Relaxed point defects in Ni7Pt5 (P2)

Each is one defect in a periodic cell, named by the atoms that it adds and removes. Nearby atoms may have rearranged, and its site needn't be the most stable one. Unless it was free, the lattice is the bulk crystal's, which may come from another functional.

One interstitial H atom (HNi28Pt20, net moment 28.8 μB), relaxed in r2SCAN with the lattice free:
49
Lattice="9.0762 -0.0025 0.0184 4.5359 7.9073 0.0075 -3.1636 -0.001 8.6218" pbc="T T T"
Ni 9.037 2.516 0.033
Pt 2.341 3.92 0.022
Ni 9.038 5.354 0.037
Pt 3.747 1.213 2.16
Pt 8.283 1.2 2.169
Pt 1.478 2.564 2.167
Pt 6.021 2.566 2.162
Ni 3.749 3.936 2.165
Ni 8.283 3.935 2.171
Pt 6.021 5.312 2.162
Pt 10.558 5.313 2.18
Ni 3.748 6.569 2.155
Ni 8.282 6.578 2.169
Ni 6.014 7.889 2.162
Ni 10.547 7.888 2.176
Ni 2.953 0.005 4.311
Ni 7.493 -0.001 4.324
Ni 0.686 1.3 4.308
Ni 5.225 1.301 4.315
Ni 2.951 2.586 4.314
Ni 7.493 2.58 4.318
Pt 0.681 3.924 4.308
Pt 5.212 3.922 4.305
Ni 2.952 5.283 4.316
Ni 7.492 5.283 4.32
Pt 5.222 6.692 4.315
Pt 9.758 6.693 4.326
Ni 6.708 3.929 6.407
Pt 2.164 1.204 6.47
Pt 6.702 1.204 6.474
Pt -0.102 2.559 6.454
Pt 4.426 2.562 6.461
Ni 2.163 3.932 6.468
Pt 4.423 5.313 6.468
Pt 8.979 5.315 6.478
Ni 2.164 6.574 6.467
Ni 6.703 6.57 6.47
Ni 4.431 7.887 6.47
Ni 8.969 7.888 6.48
H 6.545 3.936 8.061
Ni 1.376 0.012 8.63
Ni -0.891 1.299 8.62
Ni 3.629 1.299 8.63
Ni 1.38 2.575 8.621
Pt 3.639 3.92 8.626
Ni 1.38 5.29 8.62
Pt 3.629 6.7 8.626
Pt 8.179 6.698 8.637
Ni 10.449 7.901 8.638
